Relaxed structures from a DFT study of these cases:
- MoO2Cl2 adsorbed on a full inhibitor layer of 1,2-ethanedithiol (bound by ethanedithiol + OH* → C2H5S2* + H2O; 2.7 per nm²) on amorphous Al2O3 with 7.2 OH per nm²
- the reaction [C2H5S2]* + MoO2Cl2 → Cl* + [C2H5S2]MoO2Cl at a full inhibitor layer of 1,2-ethanedithiol (bound by ethanedithiol + OH* → C2H5S2* + H2O; 2.7 per nm²) on amorphous Al2O3 with 7.2 OH per nm²
- the reaction O-H* + MoO2Cl2 → O-MoO2Cl* + HCl at a full inhibitor layer of 1,2-ethanedithiol (bound by ethanedithiol + OH* → C2H5S2* + H2O; 2.7 per nm²) on amorphous Al2O3 with 7.2 OH per nm²
- MoO2Cl2 adsorbed on a full inhibitor layer of 1,2-ethanedithiol (bound by ethanedithiol + OH* → C2H5S2* + H2O; 2.7 per nm²), less one molecule per cell, on amorphous Al2O3 with 7.2 OH per nm²
- the reaction [C2H5S2]* + MoO2Cl2 → Cl* + [C2H5S2]MoO2Cl at a full inhibitor layer of 1,2-ethanedithiol (bound by ethanedithiol + OH* → C2H5S2* + H2O; 2.7 per nm²), less one molecule per cell, on amorphous Al2O3 with 7.2 OH per nm²
- the reaction O-H* + MoO2Cl2 → O-MoO2Cl* + HCl at a full inhibitor layer of 1,2-ethanedithiol (bound by ethanedithiol + OH* → C2H5S2* + H2O; 2.7 per nm²), less one molecule per cell, on amorphous Al2O3 with 7.2 OH per nm²

They can include metastable forms and reference structures, such as a clean host or a free molecule. Learned potentials proposed many of the starting structures, and made any amorphous part.

A slab (Al36C4Cl2H22MoO61S4), relaxed in r2SCAN+rVV10 with the first 52 atoms held:
130
Lattice="10.3634 0 0 -0.0736 10.699 0 0 0 27.5" pbc="T T F"
H 0.559 4.656 6
H 9.607 0.713 6.199
H 5.632 10.403 6.731
O 0.467 5.129 6.829
O 9.748 10.666 6.761
H 9.216 6.821 7.071
O 5.081 10.394 7.52
H 5.85 3.325 7.611
H 1.074 0.032 7.696
O 8.667 6.339 7.703
O 9.895 2.857 7.856
O 7.309 9.059 7.923
O 7.394 1.112 8.008
O 5.21 2.731 8.013
O 2.407 3.369 8.13
Al 9.449 4.684 8.081
Al 1.776 5.05 8.104
O 2.843 6.349 8.106
Al 8.641 10.293 8.097
O 1.708 0.529 8.281
Al 1.059 2.227 8.485
Al 5.694 1.061 8.626
O 7.882 4.029 8.639
O 9.609 8.793 8.656
Al 8.473 2.212 8.85
Al 5.698 9.097 8.78
Al 8.071 7.672 8.858
O 3.776 9.044 9.201
Al 3.864 3.176 9.336
O 0.419 4.942 9.326
O 9.387 0.712 9.424
Al 3.141 7.388 9.432
O 4.031 1.361 9.509
O 6.329 7.542 9.528
Al 2.936 10.63 9.5
O 5.972 10.427 9.972
Al 6.879 4.149 10.114
O 0.801 2.328 10.245
O 5.134 4.168 10.174
Al 10.305 8.272 10.16
O 1.593 7.613 10.329
O 9.011 7.104 10.36
O 7.605 2.534 10.503
O 2.728 4.054 10.619
Al 0.226 0.58 10.739
O 4.096 6.629 10.674
Al 0.954 4.024 10.781
O 1.936 10.629 10.955
O 7.274 5.504 11.122
Al 5.875 6.843 11.183
O 9.971 9.604 11.252
Al 4.009 4.947 11.604
Al 5.884 10.115 11.636
Al 8.884 5.927 11.723
O 10.063 4.552 11.959
Al 8.018 1.809 12.092
Al 2.004 7.276 12.081
O 9.738 1.306 12.207
O 6.374 8.447 12.186
O 4.385 10.547 12.49
O 6.878 0.546 12.583
O 2.493 5.658 12.586
O 5.245 5.964 12.601
O 0.304 7.463 12.689
Al 2.551 10.398 12.689
O 4.52 3.584 12.779
Al 10.103 9.158 12.9
O 2.765 8.534 13.061
O 7.645 3.077 13.234
O 2.286 1.453 13.283
O 8.627 5.947 13.534
O 0.905 10.232 13.547
Al 0.385 1.226 13.723
Al 3.517 2.543 13.76
Al 6.026 3.339 13.81
Al 9.67 4.378 13.853
Al 7.093 8.495 13.853
Al 5.371 0.232 14.022
O 8.835 8.642 13.964
Al 2.263 5.423 14.334
Al 5.176 6.139 14.294
O 0.153 2.878 14.406
Al 9.97 7.047 14.434
O 5.057 1.903 14.478
O 0.558 5.519 14.53
O 2.617 3.726 14.754
O 6.508 7.155 14.799
O 6.603 9.96 14.783
O 9.407 0.803 14.922
H 1.695 3.358 14.906
O 6.018 4.71 14.924
O 3.545 6.577 14.861
Al 2.891 8.341 14.919
O 3.856 10.008 14.887
O 1.084 7.997 15.246
Al 7.615 5.666 15.34
O 8.635 4.185 15.409
Al 9.122 2.491 15.656
Al 8.014 10.631 15.674
O 8.947 6.831 15.947
H 3.792 10.164 15.856
H 1.027 7.824 16.198
O 7.568 1.586 16.255
H 8.663 7.683 16.344
H 5.549 8.21 16.588
O 8.352 9.423 16.878
H 4.87 1.024 17.079
O 1.743 4.958 17.145
H 4.403 5.918 17.071
H 7.229 1.713 17.168
S 3.239 8.569 17.296
H 4.849 2.753 17.406
C 4.972 7.976 17.48
S 2.661 1.736 17.592
H 8.968 9.65 17.579
Cl 10.067 2.433 17.693
S 6.662 5.699 17.736
C 4.488 1.787 17.761
C 4.995 6.49 17.787
H 7.36 6.689 18.32
H 5.417 8.531 18.309
Mo 1.959 3.844 18.406
H 4.587 6.282 18.774
O 3.474 4.198 19.063
C 4.947 1.501 19.174
S 6.764 1.658 19.326
H 6.806 3.003 19.266
H 4.709 0.474 19.457
H 4.484 2.175 19.891
Cl 0.606 4.259 20.203

A slab (Al36C2ClH17O59S2), relaxed in r2SCAN+rVV10 with the first 52 atoms held:
117
Lattice="10.3634 0 0 -0.0736 10.699 0 0 0 27.5" pbc="T T F"
H 0.559 4.656 6
H 9.607 0.713 6.199
H 5.632 10.403 6.731
O 0.467 5.129 6.829
O 9.748 10.666 6.761
H 9.216 6.821 7.071
O 5.081 10.394 7.52
H 5.85 3.325 7.611
H 1.074 0.032 7.696
O 8.667 6.339 7.703
O 9.895 2.857 7.856
O 7.309 9.059 7.923
O 7.394 1.112 8.008
O 5.21 2.731 8.013
O 2.407 3.369 8.13
Al 9.449 4.684 8.081
Al 1.776 5.05 8.104
O 2.843 6.349 8.106
Al 8.641 10.293 8.097
O 1.708 0.529 8.281
Al 1.059 2.227 8.485
Al 5.694 1.061 8.626
O 7.882 4.029 8.639
O 9.609 8.793 8.656
Al 8.473 2.212 8.85
Al 5.698 9.097 8.78
Al 8.071 7.672 8.858
O 3.776 9.044 9.201
Al 3.864 3.176 9.336
O 0.419 4.942 9.326
O 9.387 0.712 9.424
Al 3.141 7.388 9.432
O 4.031 1.361 9.509
O 6.329 7.542 9.528
Al 2.936 10.63 9.5
O 5.972 10.427 9.972
Al 6.879 4.149 10.114
O 0.801 2.328 10.245
O 5.134 4.168 10.174
Al 10.305 8.272 10.16
O 1.593 7.613 10.329
O 9.011 7.104 10.36
O 7.605 2.534 10.503
O 2.728 4.054 10.619
Al 0.226 0.58 10.739
O 4.096 6.629 10.674
Al 0.954 4.024 10.781
O 1.936 10.629 10.955
O 7.274 5.504 11.122
Al 5.875 6.843 11.183
O 9.971 9.604 11.252
Al 4.009 4.947 11.604
Al 5.88 10.121 11.641
Al 8.884 5.927 11.724
O 10.067 4.557 11.96
Al 8.013 1.816 12.095
Al 2.002 7.282 12.078
O 9.732 1.306 12.205
O 6.37 8.453 12.195
O 4.383 10.546 12.508
O 6.872 0.554 12.589
O 2.482 5.654 12.564
O 5.244 5.962 12.6
O 0.305 7.459 12.689
Al 2.547 10.404 12.689
O 4.498 3.595 12.804
Al 10.101 9.156 12.9
O 2.762 8.536 13.066
O 7.631 3.107 13.202
O 2.298 1.448 13.308
O 8.633 5.943 13.54
O 0.898 10.239 13.539
Al 0.373 1.23 13.724
Al 3.513 2.551 13.799
Al 6.026 3.343 13.807
Al 9.667 4.371 13.855
Al 7.092 8.506 13.866
Al 5.372 0.233 14.038
O 8.834 8.635 13.96
Al 2.265 5.403 14.295
Al 5.182 6.138 14.292
O 0.182 2.891 14.377
Al 9.97 7.047 14.435
O 5.063 1.907 14.498
O 0.569 5.52 14.555
O 2.598 3.723 14.812
O 3.537 6.553 14.846
O 6.508 7.158 14.805
O 6.618 9.978 14.8
O 9.405 0.83 14.934
H 1.655 3.356 14.898
O 6.026 4.712 14.923
Al 2.889 8.325 14.922
O 3.885 9.974 14.926
O 1.069 8.023 15.232
Al 7.625 5.655 15.34
O 8.65 4.173 15.411
Al 8.023 10.658 15.695
Al 9.23 2.512 15.75
H 3.855 10.114 15.896
O 8.948 6.832 15.95
H 0.985 7.909 16.189
O 7.617 1.614 16.301
H 8.661 7.685 16.341
H 5.526 8.131 16.65
O 8.374 9.435 16.882
H 7.06 1.88 17.034
H 4.435 5.8 17.011
S 3.197 8.453 17.299
C 4.923 7.861 17.516
H 9.027 9.66 17.549
Cl 0.042 2.436 17.558
S 6.683 5.655 17.737
C 4.978 6.363 17.769
H 7.322 6.698 18.296
H 5.335 8.392 18.377
H 4.547 6.111 18.738

A molecule (C2ClH5MoO2S2), relaxed in r2SCAN+rVV10:
13
C2ClH5MoO2S2
S -0.095 1.143 1.183
C 1.076 1.224 -0.195
C 0.623 0.378 -1.366
S 0.44 -1.385 -0.966
H -1.147 1.659 0.522
H 2.018 0.857 0.213
H 1.21 2.266 -0.489
H -0.324 0.746 -1.767
H 1.365 0.418 -2.168
Mo -1.032 -1.615 0.848
O -1.289 -3.253 0.541
O -2.493 -0.802 0.607
Cl -0.351 -1.636 3.036
